Relaxed structures from a DFT study of Mo(NMe2)4 adsorbed on TiN(111), with a full layer of O in the places of the next N, and H on one O in three

They can include metastable forms and reference structures, such as a clean host or a free molecule. Learned potentials proposed many of the starting structures, and made any amorphous part.

A slab (C8H28MoN40O24Ti48), relaxed in vdW-DF2 with the first 48 atoms held:
149
Lattice="10.6041 0 0 -5.3021 9.1834 0 0 0 34.8432" pbc="T T F"
O 1.768 0 5.124
O 7.069 0 5.124
O -0.883 1.531 5.124
O 4.418 1.531 5.124
O 1.768 3.061 5.124
O 7.069 3.061 5.124
O -0.883 4.592 5.124
O 4.418 4.592 5.124
O -3.535 6.122 5.124
O 1.768 6.122 5.124
O -0.883 7.653 5.124
O 4.418 7.653 5.124
Ti 3.534 0 6.098
Ti 8.837 0 6.098
Ti 0.883 1.531 6.098
Ti 6.186 1.531 6.098
Ti -1.768 3.061 6.098
Ti 3.534 3.061 6.098
Ti 0.883 4.592 6.098
Ti 6.186 4.592 6.098
Ti -1.768 6.122 6.098
Ti 3.534 6.122 6.098
Ti -4.418 7.653 6.098
Ti 0.883 7.653 6.098
N 0 0 7.348
N 5.302 0 7.348
N 2.651 1.531 7.348
N 7.953 1.531 7.348
N 0 3.061 7.348
N 5.302 3.061 7.348
N -2.651 4.592 7.348
N 2.651 4.592 7.348
N 0 6.122 7.348
N 5.302 6.122 7.348
N -2.651 7.653 7.348
N 2.651 7.653 7.348
Ti 1.768 0 8.597
Ti 7.069 0 8.597
Ti -0.883 1.531 8.597
Ti 4.418 1.531 8.597
Ti 1.768 3.061 8.597
Ti 7.069 3.061 8.597
Ti -0.883 4.592 8.597
Ti 4.418 4.592 8.597
Ti -3.535 6.122 8.597
Ti 1.768 6.122 8.597
Ti -0.883 7.653 8.597
Ti 4.418 7.653 8.597
N 8.837 0.005 9.848
N 0.88 1.535 9.849
N 3.536 3.062 9.849
N 8.834 3.062 9.85
N 0.882 4.592 9.85
N 0.889 7.652 9.849
N 6.19 1.531 9.851
N 6.183 4.588 9.851
N -1.77 6.122 9.855
N 3.535 6.125 9.853
N -4.416 7.655 9.851
N -1.764 9.181 9.852
Ti 2.641 1.522 11.079
Ti 7.954 1.533 11.092
Ti 5.298 3.047 11.11
Ti -0.02 3.073 11.118
Ti 2.649 4.59 11.091
Ti 7.949 4.585 11.113
Ti 0 6.134 11.091
Ti 5.314 6.117 11.095
Ti -2.648 7.657 11.11
Ti 2.665 7.67 11.12
Ti 0.006 9.18 11.101
Ti 5.301 9.18 11.1
N 4.422 1.54 12.346
N 1.777 3.064 12.347
N 7.07 0.008 12.358
N 9.708 1.528 12.359
N 7.082 3.059 12.366
N -0.875 4.584 12.355
N 4.416 4.6 12.355
N -3.534 6.128 12.368
N 1.761 6.116 12.356
N -0.891 7.652 12.367
N 4.406 7.652 12.351
N -3.525 9.176 12.36
Ti 8.841 0.015 13.603
Ti 3.6 0.09 13.577
Ti 0.918 1.532 13.556
Ti 6.224 1.524 13.593
Ti -1.763 3.071 13.635
Ti 3.532 3.079 13.629
Ti 0.88 4.592 13.645
Ti 6.186 4.62 13.607
Ti -1.731 6.035 13.569
Ti 3.529 6.128 13.627
Ti 0.857 7.645 13.596
Ti 6.087 7.667 13.571
O 0.009 0.012 14.603
O 2.652 1.534 14.604
O 0.01 3.046 14.576
O 5.288 3.063 14.571
O 2.647 4.586 14.603
O 7.938 4.585 14.626
O 0.004 6.119 14.61
O 5.298 6.124 14.608
O 2.636 7.651 14.588
O 0.005 9.179 14.611
O -2.651 7.656 14.718
O 7.941 1.539 14.864
H -2.649 7.642 15.687
H -0.007 1.291 16.115
H 5.566 2.565 16.236
H 2.199 8.402 16.167
H 6.944 4.458 16.842
H 1.438 2.881 17.032
H -0.171 3.605 16.992
H 0.093 8.764 17.002
N -0.177 1.467 17.107
Mo 8.058 1.657 17.108
H 5.205 4.654 17.082
H 4.062 7.61 17.072
N 5.903 2.626 17.208
N 2.188 8.59 17.178
C 0.423 2.807 17.436
C 6.09 4.105 17.423
H -4.889 8.63 17.362
H 0.632 7.148 17.466
H 2.754 6.575 17.641
C 0.801 8.22 17.619
H 4.429 1.186 17.726
C 3.177 7.584 17.701
C 0.592 0.408 17.833
H 1.668 0.62 17.791
C 4.788 2.148 18.081
H 3.951 2.855 18.057
H 0.452 2.92 18.52
H 6.25 4.299 18.483
H 3.444 7.803 18.735
H 0.659 8.464 18.673
H -1.875 4.036 18.804
H 0.275 0.373 18.878
H 5.142 2.049 19.109
N 8.178 1.998 19.073
C 8.539 3.327 19.611
H 7.628 0.097 19.83
C 7.927 1.075 20.195
H -1.162 3.27 20.235
H 7.734 3.732 20.241
H 8.828 0.953 20.816
H 7.131 1.457 20.852
